Relaxed structures from a DFT study of these cases:
- B on Si's site with added H near the interface of HfO2/SiO2 on Si0.75Ge0.25(001) strained to Si
- B on Si's site near the interface of HfO2/SiO2 on Si0.75Ge0.25(001) strained to Si

They can include metastable forms and reference structures, such as a clean host or a free molecule. Learned potentials proposed many of the starting structures, and made any amorphous part.

A periodic cell (BGe22H5Hf33O130Si99), relaxed in r2SCAN:
290
Lattice="10.8885 0 0 0 10.8885 0 1.0626 -0.3853 38.1647" pbc="T T T"
O 2.844 2.773 0.086
O 8.313 8.146 0.132
Si 4.052 3.869 0.233
Si 9.48 9.28 0.208
Si 1.596 1.756 0.335
Si 2 7.065 0.302
Si 4.071 9.398 0.288
Si 7.208 6.99 0.407
Si 7.503 1.811 0.498
Si 9.143 3.58 0.493
Ge 2.829 0.066 1.55
Si 0.246 8.147 1.51
Si 8.517 0.06 1.645
Si 5.678 2.782 1.625
Si 3.073 5.514 1.647
Ge 5.59 8.189 1.636
Ge 8.307 5.401 1.74
Ge 0.069 2.763 1.77
Si 4.291 1.381 2.955
Ge 1.559 4.218 3.005
Si 9.809 6.799 2.974
Si 1.523 9.533 2.979
Ge 7.02 9.623 2.978
Si 6.922 4.106 3.144
Si 4.339 6.816 3.118
Si 9.768 1.305 3.183
Si 5.612 0.045 4.388
Ge 2.927 2.744 4.373
Si 8.351 2.727 4.437
Si 0.204 5.515 4.444
Si 2.917 8.211 4.378
Ge 8.401 8.169 4.359
Si 0.261 -0.032 4.477
Si 5.656 5.487 4.525
Si 1.581 1.377 5.826
Si 6.972 1.386 5.757
Si 4.265 4.113 5.789
Si 9.741 4.105 5.798
Si 7.041 6.847 5.844
Si 1.572 6.863 5.759
Si 9.74 9.535 5.777
Si 4.286 9.55 5.791
Ge 8.356 0.027 7.132
Si 2.969 0.054 7.182
Si 0.207 2.744 7.196
Ge 5.607 2.725 7.159
Ge 2.919 5.494 7.161
Si 8.405 5.477 7.183
Si 5.658 8.202 7.205
Ge 11.072 8.161 7.164
Ge 1.565 9.575 8.545
Si 4.291 1.38 8.612
Si 9.703 1.389 8.556
Si 1.587 4.109 8.56
Ge 6.994 4.126 8.559
Si 4.324 6.798 8.581
Si 9.727 6.813 8.589
Si 7.002 9.594 8.573
Si 11.026 0.016 9.904
Si 11.126 5.467 9.919
Si 8.368 8.228 9.908
Si 5.707 0.087 9.987
Ge 8.277 2.671 10.005
Si 2.993 2.821 9.952
Si 5.601 5.404 10.003
Ge 2.966 8.182 9.953
Si 1.554 1.405 11.113
Si 9.743 4.08 11.212
Si 6.945 6.891 11.22
Si 1.593 6.791 11.322
Si 4.37 9.578 11.279
Si 9.673 9.58 11.346
Si 4.428 3.968 11.528
Si 6.843 1.473 11.571
Ge 2.979 0.15 12.493
Ge 11.058 2.655 12.543
Ge 8.563 5.711 12.459
Si 11.139 8.228 12.635
B 5.608 2.692 12.732
Si 2.996 5.492 12.712
Si 8.286 -0.004 12.806
Ge 5.665 8.198 12.752
H 7.508 4.851 13.433
Si 4.387 1.472 13.927
Ge 1.536 4.069 13.902
Si 1.67 9.63 13.852
Si 9.762 1.311 14.053
Si 9.81 6.933 14.08
Si 6.604 3.731 14.177
Si 4.214 6.919 14.188
Ge 7.005 9.513 14.368
Si 2.696 2.506 15.187
Si 10.826 5.174 15.197
Si 0.566 0.195 15.277
Si 8.589 2.896 15.275
Si 3.266 8.818 15.345
Si 5.036 10.518 15.329
Si 5.764 5.663 15.417
Si 8.198 7.763 15.591
O 1.658 1.341 15.695
O 9.597 4.15 15.656
O 7.133 6.526 15.684
H 0.653 5.726 16.362
O 3.102 3.285 16.561
H 5.272 0.064 16.739
O 8.162 2.135 16.661
O 11.176 10.282 16.689
O 2.464 8.689 16.809
O 5.109 5.457 16.899
O 8.8 7.962 17.114
Si 1.243 9.373 17.658
O 6.49 3.563 17.996
Si 7.857 2.7 18.147
Si 2.607 3.347 18.1
O 1.079 3.946 18.213
O 10.034 5.875 18.189
Si 5.317 4.645 18.274
Si 9.75 7.46 18.344
O 11.165 8.243 18.301
O 9.241 3.432 18.622
O 2.678 1.865 18.719
O 3.838 4.181 18.788
Si 10.517 4.45 18.81
O 1.903 10.243 18.856
O 7.421 1.52 19.139
O 5.951 5.55 19.457
Si 2.049 0.744 19.682
O 8.993 7.728 19.783
O 0.561 1.294 20.06
O 6.661 10.071 20.143
Si 7.523 0.549 20.414
O 10.742 4.673 20.384
O 9.122 0.262 20.584
O 2.918 0.559 21.028
Si 6.39 5.171 20.971
Si 10.381 1.03 21.218
O 7.835 4.513 21.235
Si 9.195 7.979 21.378
Hf 5.999 8.792 21.471
O 5.287 4.14 21.603
O 6.386 6.647 21.669
O 10.369 8.938 21.732
O 7.075 1.204 21.813
O 3.255 5.743 21.822
Hf 9.719 4.451 21.993
O 4.148 8.218 22.038
O 10.019 2.405 22.075
O 9.32 6.567 22.23
O 7.858 8.562 22.21
O 2.851 3.128 22.325
O 1.55 7.682 22.307
Si 3.889 4.351 22.354
O 11.03 0.265 22.495
Si 3.014 7.171 22.528
O 5.391 10.265 22.736
Hf 3.143 1.02 22.94
O 11.293 4.805 23.306
Hf 0.69 9.219 23.278
O 2.58 9.942 23.444
Hf 7.582 6.626 23.492
Hf 6.576 0.838 23.699
O 4.898 1.943 23.743
O 1.586 1.798 23.889
O 3.837 4.586 24.011
O 6.47 4.998 23.978
Hf 10.431 1.524 24.121
O 8.859 4.852 24.11
O 8.405 1.967 24.174
O 3.346 7.195 24.203
O 5.879 7.604 24.198
Hf 1.843 3.813 24.333
Hf 4.435 9.181 24.286
O 11.461 7.814 24.816
Hf 10.428 6.019 24.896
O 8.729 7.44 24.946
O 10.634 10.584 24.894
Hf 5.038 5.911 25.143
O 6.216 10.134 25.053
O 3.711 0.321 25.216
Hf 7.5 3.594 25.173
O 10.997 3.059 25.417
O 1.378 5.466 25.628
O 6.575 1.659 25.707
Hf 4.537 2.184 25.879
O 2.712 2.996 26.058
O 5.584 3.998 26.088
Hf 2.153 7.303 26.169
O 3.712 8.758 26.188
O 6.697 6.259 26.482
O 3.757 6.011 26.667
O 8.598 9.757 26.682
O 9.787 5.982 26.77
Hf 6.814 -0.259 26.919
Hf 8.295 7.573 26.943
Hf 10.518 10.406 26.949
O 1.452 0.761 27.009
O 1.277 9.105 27.027
O 7.993 3.744 27.065
Hf 3.016 10.459 27.063
O 9.92 1.439 27.192
Hf 0.936 2.701 27.317
O 4.686 0.876 27.511
O 6.49 8.802 27.718
Hf 6.506 4.903 28.052
O 1.94 6.889 28.229
O 9.97 7.933 28.179
O 7.262 1.12 28.351
O 10.386 3.9 28.361
Hf 8.873 2.481 28.537
O 2.238 3.776 28.478
O 4.902 3.655 28.613
Hf 3.375 5.458 28.652
O 8.02 6.16 28.708
Hf 9.952 5.841 28.912
O 5.221 6.375 29.007
O 2.767 9.706 29.025
O 10.617 10.321 29.034
Hf 0.83 8.498 29.137
Hf 5.594 1.867 29.364
O 0.92 1.854 29.507
Hf 5.762 8.315 29.55
O 7.296 3.457 29.562
O 5.405 10.471 29.819
O 3.725 1.494 30.055
O 11.064 6.925 30.274
O 9.274 1.867 30.432
Hf 2.353 2.956 30.36
O 2.9 5.1 30.539
O 7.379 8.194 30.527
Hf 10.896 0.477 30.744
Hf 3.602 10.349 30.679
O 9.534 4.654 30.894
O 4.398 8.457 31.048
O 0.917 9.349 31.046
O 5.847 2.493 31.397
Hf 7.925 3.231 31.554
O 1.943 0.845 31.76
O 1.05 3.675 31.812
Si 10.572 4.492 32.114
Si 7.706 8.393 32.097
O 3.498 3.369 32.23
O 7.069 4.917 32.229
Hf 11.16 7.857 32.303
O 9.877 0.081 32.436
O 2.388 7.2 32.42
O 9.167 7.831 32.362
O 7.458 9.94 32.472
Hf 2.509 5.172 32.619
Si 4.829 2.59 32.674
O 7.802 1.694 32.787
O 11.229 5.801 32.781
O 6.494 7.579 32.911
O 3.207 9.826 32.858
O 4.258 1.105 33.043
Si 8.404 0.234 33.082
Si 2.745 0.465 33.149
O 4.718 5.931 33.097
Hf 4.049 7.939 33.12
O 9.748 3.575 33.212
Si 6.368 5.926 33.245
O 5.436 3.31 34.006
O 11.193 8.712 34.092
O 1.92 0.772 34.467
O 2.433 5.179 34.581
O 8.258 0.053 34.706
O 7.18 5.828 34.658
Si 9.971 3.424 34.875
O 3.41 7.592 34.976
O 11.499 2.876 35.21
O 8.779 2.496 35.414
O 9.632 4.905 35.415
O 9.253 7.461 35.398
O 3.481 2.535 35.483
Si 5.108 2.788 35.535
Si 10.752 8.129 35.524
Si 1.949 1.955 35.587
Si 8.483 6.051 35.615
Si 2.433 6.431 35.603
Si 7.798 1.228 35.716
O 6.185 1.553 35.666
O 11.814 6.962 35.882
O 5.445 3.781 36.788
O 10.815 9.203 36.773
O 1.854 1.267 37.05
O 2.841 5.86 37.074
O 7.871 5.977 37.118
O 8.118 0.768 37.222
H 5.785 9.585 37.245
H 10.702 3.628 37.338
O 4.018 7.915 37.977

A periodic cell (BGe22H5Hf33O130Si99), relaxed in r2SCAN:
290
Lattice="10.8885 0 0 0 10.8885 0 1.0626 -0.3853 38.1647" pbc="T T T"
O 2.847 2.778 0.093
O 8.313 8.151 0.137
Si 4.055 3.873 0.23
Si 9.481 9.284 0.205
Si 1.598 1.761 0.336
Si 2.004 7.07 0.297
Si 4.072 9.402 0.287
Si 7.209 6.994 0.407
Si 7.51 1.819 0.491
Si 9.149 3.589 0.491
Si 0.25 8.152 1.505
Ge 2.83 0.069 1.55
Si 8.521 0.068 1.64
Si 5.687 2.789 1.619
Si 3.077 5.522 1.644
Ge 5.591 8.192 1.637
Ge 8.308 5.405 1.74
Ge 0.071 2.769 1.771
Si 4.303 1.385 2.943
Ge 1.562 4.227 3
Si 9.812 6.806 2.967
Si 1.524 9.535 2.981
Ge 7.021 9.633 2.97
Si 6.923 4.111 3.148
Si 4.339 6.821 3.121
Si 9.771 1.31 3.182
Ge 8.405 8.184 4.345
Si 5.61 0.046 4.387
Si 8.353 2.73 4.439
Ge 2.946 2.755 4.353
Si 0.208 5.525 4.44
Si 2.916 8.214 4.384
Si 0.263 -0.028 4.479
Si 5.657 5.494 4.531
Si 1.614 1.381 5.798
Si 6.974 1.382 5.755
Si 4.261 4.12 5.794
Si 9.746 4.115 5.79
Si 1.57 6.866 5.767
Si 7.043 6.874 5.831
Si 9.741 9.535 5.78
Si 4.287 9.553 5.798
Ge 8.338 0.009 7.138
Si 2.967 0.056 7.188
Ge 5.598 2.711 7.152
Si 0.26 2.763 7.152
Ge 2.913 5.497 7.175
Si 8.417 5.516 7.161
Si 5.658 8.21 7.217
Ge 11.068 8.164 7.175
Si 9.791 1.353 8.468
Ge 6.941 4.196 8.502
Si 4.28 1.387 8.624
Si 1.58 4.118 8.586
Si 4.319 6.802 8.591
Si 9.725 6.824 8.612
Ge 1.56 9.577 8.559
Si 7.005 9.575 8.613
Ge 8.578 2.953 9.721
Si 11.022 0.009 9.934
Si 5.669 0.064 9.998
Si 2.984 2.821 9.97
Si 5.589 5.426 10.033
Si 11.129 5.491 9.952
Ge 2.959 8.183 9.967
Si 8.347 8.191 9.961
H 7.785 2.003 10.832
Si 1.55 1.404 11.132
Si 9.749 4.192 11.329
Si 6.966 6.831 11.297
Si 4.343 9.569 11.316
Si 1.592 6.809 11.352
Si 9.648 9.57 11.369
Si 4.425 3.963 11.538
Si 6.66 1.325 11.764
Ge 2.957 0.147 12.535
Ge 11.039 2.646 12.549
Ge 8.25 5.434 12.716
Si 3 5.493 12.729
Si 11.077 8.186 12.671
B 5.606 2.731 12.789
Ge 5.657 8.183 12.767
Si 8.275 -0.045 12.887
Ge 1.523 4.073 13.907
Si 1.63 9.601 13.866
Si 4.38 1.485 13.957
Si 6.801 3.93 14.022
Si 9.701 6.845 14.046
Si 9.745 1.326 14.089
Si 4.22 6.909 14.218
Ge 6.984 9.484 14.419
Si 2.675 2.508 15.199
Si 10.835 5.2 15.216
Si 0.552 0.183 15.293
Si 8.595 2.966 15.272
Si 3.251 8.808 15.349
Si 5.015 10.517 15.349
Si 5.816 5.656 15.404
Si 8.211 7.761 15.628
O 1.648 1.33 15.694
O 9.674 4.132 15.74
O 7.1 6.586 15.826
H 0.696 5.794 16.342
O 8.092 2.201 16.631
O 3.071 3.287 16.569
O 11.175 10.274 16.71
H 5.24 0.053 16.762
O 2.463 8.679 16.819
O 5.12 5.341 16.851
O 8.844 8.009 17.128
Si 1.25 9.366 17.674
Si 2.581 3.357 18.107
O 6.446 3.509 18.124
Si 7.838 2.686 18.152
O 1.051 3.944 18.21
O 10.019 5.878 18.184
Si 5.293 4.629 18.281
O 11.188 8.235 18.339
Si 9.764 7.467 18.359
O 9.219 3.426 18.626
O 2.667 1.877 18.729
O 3.799 4.207 18.794
Si 10.491 4.448 18.803
O 1.919 10.244 18.859
O 7.475 1.441 19.094
O 5.916 5.578 19.443
Si 2.045 0.746 19.683
O 8.999 7.726 19.796
O 11.438 1.28 20.055
O 6.662 10.044 20.14
Si 7.528 0.52 20.405
O 10.721 4.673 20.378
O 9.121 0.227 20.62
Si 6.374 5.175 20.948
O 2.914 0.562 21.03
Si 10.38 1.016 21.222
O 7.821 4.518 21.216
Si 9.189 7.974 21.39
Hf 5.991 8.777 21.469
O 5.275 4.141 21.587
O 6.375 6.641 21.667
O 7.058 1.2 21.787
O 3.242 5.74 21.823
O 10.356 8.936 21.758
Hf 9.702 4.442 21.984
O 4.139 8.213 22.046
O 10.013 2.395 22.072
O 9.314 6.559 22.237
O 7.847 8.55 22.218
O 2.841 3.126 22.322
Si 3.881 4.347 22.346
O 1.54 7.678 22.313
O 11.047 0.266 22.498
Si 3.004 7.166 22.531
O 5.388 10.256 22.73
Hf 3.133 1.018 22.939
O 11.28 4.795 23.302
Hf 0.687 9.218 23.288
O 2.579 9.939 23.447
Hf 7.571 6.616 23.49
Hf 6.569 0.835 23.68
O 4.89 1.937 23.734
O 1.582 1.8 23.895
O 3.833 4.58 24.006
O 6.459 4.987 23.978
Hf 10.426 1.524 24.119
O 8.848 4.844 24.109
O 8.397 1.961 24.164
O 3.337 7.187 24.207
O 5.871 7.595 24.199
Hf 1.836 3.813 24.328
Hf 4.432 9.176 24.282
O 11.452 7.812 24.822
Hf 10.42 6.014 24.888
O 8.72 7.433 24.943
O 10.629 10.585 24.894
O 6.212 10.133 25.045
Hf 5.029 5.904 25.142
O 3.706 0.32 25.218
Hf 7.492 3.587 25.171
O 10.989 3.058 25.417
O 1.37 5.464 25.622
O 6.567 1.655 25.697
Hf 4.53 2.181 25.872
O 2.706 2.997 26.057
O 5.577 3.994 26.092
Hf 2.147 7.3 26.168
O 3.706 8.755 26.186
O 6.69 6.256 26.482
O 3.749 6.006 26.667
O 8.595 9.753 26.677
O 9.78 5.979 26.765
Hf 6.812 -0.259 26.908
Hf 8.29 7.569 26.938
Hf 10.514 10.403 26.948
O 1.447 0.76 27.011
O 1.273 9.104 27.027
O 7.986 3.74 27.064
Hf 3.013 10.458 27.06
O 9.916 1.436 27.191
Hf 0.932 2.7 27.313
O 4.68 0.88 27.51
O 6.484 8.805 27.713
Hf 6.501 4.901 28.05
O 1.932 6.885 28.229
O 9.967 7.93 28.175
O 7.256 1.118 28.345
O 10.381 3.898 28.359
Hf 8.868 2.479 28.534
O 2.232 3.775 28.479
O 4.895 3.659 28.62
Hf 3.372 5.456 28.652
O 8.016 6.157 28.706
Hf 9.949 5.84 28.906
O 5.216 6.377 29.006
O 2.765 9.702 29.024
O 10.611 10.318 29.034
Hf 0.826 8.497 29.135
Hf 5.588 1.865 29.36
O 0.916 1.853 29.509
Hf 5.758 8.317 29.546
O 7.291 3.454 29.561
O 5.4 10.472 29.819
O 3.72 1.493 30.056
O 11.057 6.925 30.273
O 9.267 1.864 30.43
Hf 2.349 2.955 30.359
O 2.893 5.101 30.54
O 7.375 8.196 30.525
Hf 10.891 0.476 30.743
Hf 3.595 10.347 30.677
O 9.531 4.65 30.895
O 4.396 8.457 31.048
O 0.916 9.348 31.045
O 5.845 2.489 31.397
Hf 7.921 3.229 31.55
O 1.94 0.843 31.763
O 1.048 3.674 31.814
Si 10.569 4.49 32.113
Si 7.703 8.394 32.094
O 3.496 3.369 32.229
O 7.067 4.915 32.23
Hf 11.156 7.856 32.298
O 9.874 0.08 32.437
O 2.385 7.2 32.419
O 9.164 7.833 32.362
O 7.454 9.941 32.472
Hf 2.505 5.171 32.617
Si 4.826 2.589 32.672
O 7.801 1.695 32.79
O 11.226 5.801 32.779
O 6.492 7.579 32.91
O 3.206 9.826 32.861
O 4.255 1.107 33.049
Si 8.401 0.234 33.081
O 4.717 5.93 33.098
Hf 4.047 7.939 33.116
Si 2.742 0.464 33.15
O 9.748 3.575 33.215
Si 6.367 5.926 33.243
O 5.435 3.311 34.005
O 11.192 8.71 34.09
O 1.92 0.772 34.47
O 2.429 5.179 34.581
O 8.256 0.053 34.706
O 7.178 5.829 34.658
Si 9.97 3.425 34.875
O 3.409 7.593 34.975
O 11.498 2.876 35.215
O 8.78 2.498 35.418
O 9.631 4.905 35.418
O 9.253 7.462 35.4
O 3.481 2.537 35.488
Si 5.108 2.79 35.533
Si 10.753 8.129 35.521
Si 1.949 1.956 35.587
Si 8.482 6.052 35.614
Si 2.432 6.432 35.6
Si 7.797 1.23 35.714
O 6.185 1.556 35.669
O 11.814 6.964 35.886
O 5.445 3.784 36.786
O 10.813 9.206 36.771
O 1.855 1.27 37.054
O 2.844 5.862 37.072
O 7.871 5.98 37.119
O 8.119 0.77 37.221
H 5.791 9.592 37.249
H 10.714 3.645 37.341
O 4.021 7.921 37.972

A periodic cell (BGe22H5Hf33O130Si99), relaxed in r2SCAN:
290
Lattice="10.8885 0 0 0 10.8885 0 1.0626 -0.3853 38.1647" pbc="T T T"
O 2.831 2.758 0.085
O 8.299 8.129 0.133
Si 4.038 3.853 0.233
Si 9.466 9.264 0.21
Si 1.581 1.742 0.332
Si 1.985 7.049 0.3
Si 4.056 9.382 0.288
Si 7.194 6.974 0.407
Si 7.488 1.795 0.495
Si 9.127 3.564 0.493
Ge 2.811 0.048 1.547
Si 0.23 8.127 1.508
Si 8.499 0.043 1.642
Si 5.661 2.761 1.622
Si 3.056 5.496 1.645
Ge 5.574 8.171 1.635
Ge 8.288 5.382 1.741
Ge 0.052 2.745 1.769
Si 4.274 1.362 2.95
Ge 1.541 4.201 3.003
Si 9.792 6.78 2.972
Si 1.505 9.513 2.977
Ge 7.003 9.605 2.976
Si 6.901 4.083 3.143
Si 4.321 6.797 3.116
Si 9.75 1.286 3.18
Si 5.593 0.025 4.384
Ge 2.908 2.724 4.369
Si 8.33 2.704 4.436
Si 0.185 5.495 4.443
Si 2.895 8.188 4.375
Ge 8.382 8.15 4.356
Si 5.634 5.463 4.522
Si 0.239 10.833 4.474
Si 1.56 1.356 5.816
Si 6.953 1.358 5.757
Si 4.24 4.093 5.79
Si 9.72 4.085 5.792
Si 1.551 6.842 5.761
Si 7.023 6.822 5.836
Si 4.267 9.527 5.782
Si 9.721 9.512 5.78
Ge 8.331 -0.006 7.139
Si 2.944 0.028 7.168
Ge 5.593 2.708 7.153
Si 11.068 2.716 7.185
Ge 2.888 5.467 7.166
Si 8.393 5.463 7.179
Ge 11.05 8.138 7.172
Si 5.633 8.17 7.191
Ge 6.983 4.112 8.547
Ge 1.547 9.556 8.546
Si 4.269 1.355 8.586
Si 9.682 1.363 8.55
Si 1.534 4.09 8.558
Si 4.299 6.777 8.575
Si 9.709 6.792 8.605
Si 6.986 9.532 8.57
Si 5.669 0.027 9.942
Si 10.999 -0.011 9.904
Si 2.944 2.781 9.914
Si 11.082 5.433 9.949
Si 8.339 8.178 9.944
Ge 8.281 2.672 9.991
Si 5.599 5.401 9.986
Ge 2.939 8.154 9.953
Si 1.519 1.385 11.11
Si 9.683 4.089 11.271
Si 1.566 6.77 11.331
Si 6.95 6.822 11.277
Si 4.346 9.549 11.275
Si 4.379 3.954 11.443
Si 9.656 9.553 11.358
Si 6.835 1.411 11.476
Ge 2.923 0.1 12.476
B 5.44 2.512 12.538
Ge 11.052 2.663 12.543
Si 3.012 5.478 12.692
Ge 8.352 5.502 12.659
Ge 5.675 8.199 12.746
Si 11.083 8.169 12.668
Si 8.28 0.019 12.792
H 6.214 3.215 13.449
Si 4.331 1.417 13.897
Ge 1.554 4.079 13.887
Si 1.628 9.585 13.857
Si 9.77 1.315 14.059
Si 9.738 6.855 14.094
Si 4.214 6.925 14.172
Si 7.115 4.245 14.274
Ge 7.025 9.546 14.349
Si 2.686 2.503 15.176
Si 10.937 5.226 15.246
Si 0.566 0.175 15.285
Si 3.261 8.808 15.331
Si 5.031 10.501 15.303
Si 8.776 2.95 15.367
Si 5.798 5.825 15.481
Si 8.246 7.862 15.633
O 1.649 1.337 15.68
O 9.863 4.097 15.846
O 7.05 6.782 15.912
H 0.826 5.856 16.334
O 3.097 3.275 16.553
H 5.237 0.077 16.707
O 8.211 2.173 16.686
O 11.205 10.276 16.711
O 2.495 8.688 16.813
O 5.088 5.448 16.893
O 8.909 8.083 17.125
Si 1.288 9.378 17.676
O 6.497 3.579 17.996
Si 2.607 3.358 18.093
Si 7.868 2.728 18.171
O 1.084 3.966 18.212
O 10.053 5.91 18.157
Si 5.317 4.652 18.275
Si 9.804 7.5 18.357
O 11.236 8.251 18.359
O 2.684 1.883 18.723
O 9.237 3.474 18.662
O 3.838 4.189 18.782
Si 10.525 4.487 18.802
O 1.961 10.256 18.857
O 7.425 1.539 19.147
O 5.951 5.562 19.455
Si 2.071 0.756 19.687
O 9.023 7.74 19.787
O 0.573 1.286 20.054
O 6.667 10.086 20.144
Si 7.529 0.562 20.419
O 10.752 4.73 20.375
O 9.128 0.275 20.585
O 2.937 0.581 21.036
Si 6.393 5.186 20.97
Si 10.391 1.04 21.214
O 7.84 4.533 21.236
Si 9.206 7.994 21.383
Hf 6.003 8.807 21.472
O 5.291 4.154 21.602
O 6.388 6.662 21.666
O 10.373 8.959 21.743
O 7.081 1.216 21.818
O 3.26 5.758 21.821
Hf 9.731 4.47 21.982
O 4.152 8.232 22.038
O 10.032 2.423 22.061
O 9.33 6.583 22.235
O 7.863 8.573 22.207
O 2.856 3.142 22.328
O 1.553 7.696 22.309
Si 3.893 4.366 22.354
O 11.038 0.282 22.495
Si 3.018 7.186 22.528
O 5.396 10.279 22.739
Hf 3.153 1.035 22.949
O 11.298 4.816 23.304
Hf 0.697 9.234 23.284
O 2.587 9.956 23.447
Hf 7.587 6.637 23.489
Hf 6.581 0.849 23.704
O 4.905 1.959 23.749
O 1.592 1.812 23.892
O 3.842 4.603 24.01
O 6.474 5.01 23.977
Hf 10.436 1.539 24.118
O 8.864 4.863 24.105
O 8.411 1.98 24.17
O 3.35 7.208 24.203
O 5.884 7.616 24.197
Hf 1.849 3.826 24.334
Hf 4.44 9.193 24.287
O 11.464 7.826 24.818
Hf 10.431 6.03 24.893
O 8.732 7.45 24.946
O 10.638 10.6 24.893
Hf 5.043 5.924 25.143
O 6.221 10.144 25.055
O 3.718 0.334 25.219
Hf 7.507 3.607 25.171
O 11.001 3.072 25.417
O 1.381 5.478 25.627
O 6.583 1.669 25.711
Hf 4.544 2.196 25.887
O 2.718 3.007 26.058
O 5.59 4.01 26.086
Hf 2.157 7.314 26.169
O 3.717 8.769 26.189
O 6.7 6.268 26.482
O 3.761 6.02 26.666
O 8.604 9.764 26.682
O 9.789 5.989 26.767
Hf 6.819 -0.252 26.921
Hf 8.298 7.581 26.943
Hf 10.522 10.416 26.948
O 1.456 0.771 27.008
O 1.28 9.114 27.028
O 7.997 3.752 27.064
Hf 3.02 10.468 27.065
O 9.924 1.448 27.191
Hf 0.937 2.71 27.315
O 4.692 0.881 27.514
O 6.495 8.809 27.718
Hf 6.508 4.908 28.048
O 1.944 6.897 28.229
O 9.971 7.937 28.181
O 7.267 1.125 28.353
O 10.389 3.907 28.361
Hf 8.876 2.489 28.537
O 2.239 3.782 28.477
O 4.903 3.656 28.604
Hf 3.376 5.463 28.65
O 8.021 6.165 28.706
Hf 9.952 5.847 28.91
O 5.222 6.378 29.006
O 2.768 9.714 29.027
O 10.618 10.327 29.031
Hf 0.831 8.504 29.138
Hf 5.596 1.872 29.364
O 0.919 1.859 29.505
Hf 5.761 8.318 29.548
O 7.295 3.461 29.561
O 5.408 10.476 29.819
O 3.726 1.499 30.053
O 11.066 6.928 30.273
O 9.274 1.872 30.431
Hf 2.352 2.96 30.358
O 2.903 5.102 30.537
O 7.376 8.191 30.527
Hf 10.894 0.481 30.743
Hf 3.605 10.354 30.68
O 9.531 4.658 30.893
O 4.398 8.46 31.047
O 0.91 9.352 31.046
O 5.844 2.497 31.397
Hf 7.923 3.234 31.553
O 1.941 0.847 31.757
O 1.047 3.68 31.808
Si 10.568 4.494 32.112
Si 7.702 8.393 32.096
O 3.493 3.369 32.229
O 7.064 4.919 32.227
Hf 11.155 7.859 32.302
O 9.873 0.082 32.433
O 2.384 7.203 32.417
O 9.163 7.831 32.362
O 7.454 9.941 32.465
Hf 2.505 5.174 32.615
Si 4.824 2.591 32.672
O 7.797 1.694 32.784
O 11.225 5.803 32.78
O 6.49 7.58 32.912
O 3.204 9.827 32.857
O 4.254 1.106 33.039
Si 8.399 0.234 33.077
Si 2.74 0.466 33.146
O 4.713 5.932 33.093
Hf 4.044 7.94 33.12
O 9.744 3.575 33.209
Si 6.363 5.926 33.243
O 5.429 3.31 34.007
O 11.184 8.71 34.094
O 1.913 0.769 34.462
O 2.428 5.175 34.576
O 8.252 0.049 34.7
O 7.171 5.824 34.657
Si 9.964 3.42 34.873
O 3.404 7.587 34.975
O 11.492 2.872 35.207
O 8.772 2.491 35.41
O 9.623 4.899 35.414
O 9.244 7.454 35.397
O 3.473 2.529 35.481
Si 5.1 2.783 35.533
Si 10.744 8.122 35.524
Si 1.94 1.95 35.585
Si 8.474 6.045 35.615
Si 2.426 6.425 35.6
Si 7.79 1.223 35.711
O 6.178 1.548 35.66
O 11.806 6.956 35.878
O 5.434 3.771 36.79
O 10.803 9.192 36.776
O 1.841 1.258 37.046
O 2.83 5.847 37.069
O 7.859 5.965 37.115
O 8.108 0.758 37.215
H 5.771 9.568 37.245
H 10.687 3.614 37.339
O 4.003 7.899 37.976
